Relaxed structures from a DFT study of these cases:
- bulk tetragonal (P4mm) PbTiO3; stress-free
- bulk cubic perovskite SrRuO3; stress-free
- a shorted capacitor of tetragonal (P4mm) PbTiO3 (001) between SrO-ended SrRuO3(001) electrodes; 13 cation planes thick, ending in TiO2, cubic perovskite SrRuO3 strained to fit the film, abrupt single-domain model

They can include metastable forms, forms that only their symmetry keeps from distorting, and reference structures, such as a clean host or a free molecule. Many lattices were held, and may come from another functional. Learned potentials proposed many of the starting structures, and made any amorphous part.

A periodic stack of film and electrode (30 O, 6 Pb, 3 Ru, 4 Sr and 7 Ti atoms), relaxed in r2SCAN+rVV10 with its third lattice vector free:
50
Lattice="3.8785 0 0 0 3.8785 0 0 0 39.7827" pbc="T T T"
O 1.939 0 1.839
O 0 1.939 1.839
Ti 1.939 1.939 1.908
O 1.939 1.939 3.831
Pb 0 0 3.902
O 1.939 0 5.803
O 0 1.939 5.803
Ti 1.939 1.939 5.873
O 1.939 1.939 7.794
Pb 0 0 7.864
O 1.939 0 9.766
O 0 1.939 9.766
Ti 1.939 1.939 9.835
Pb 0 0 11.828
O 1.939 1.939 11.758
O 1.939 0 13.733
O 0 1.939 13.733
Ti 1.939 1.939 13.803
O 1.939 1.939 15.728
Pb 0 0 15.798
O 1.939 0 17.707
O 0 1.939 17.707
Ti 1.939 1.939 17.778
O 1.939 1.939 19.702
Pb 0 0 19.773
O 1.939 0 21.712
O 0 1.939 21.712
Ti 1.939 1.939 21.756
O 1.939 1.939 23.64
Sr 0 0 23.718
O 1.939 0 25.636
O 0 1.939 25.636
Ru 1.939 1.939 25.662
Sr 0 0 27.702
O 1.939 1.939 27.672
O 1.939 0 29.687
O 0 1.939 29.687
Ru 1.939 1.939 29.706
Sr 0 0 31.735
O 1.939 1.939 31.703
O 1.939 0 33.713
O 0 1.939 33.713
Ru 1.939 1.939 33.758
O 1.939 1.939 35.724
Sr 0 0 35.791
O 1.939 0 37.635
O 0 1.939 37.635
Ti 1.939 1.939 37.719
O 1.939 1.939 39.647
Pb 0 0 39.721
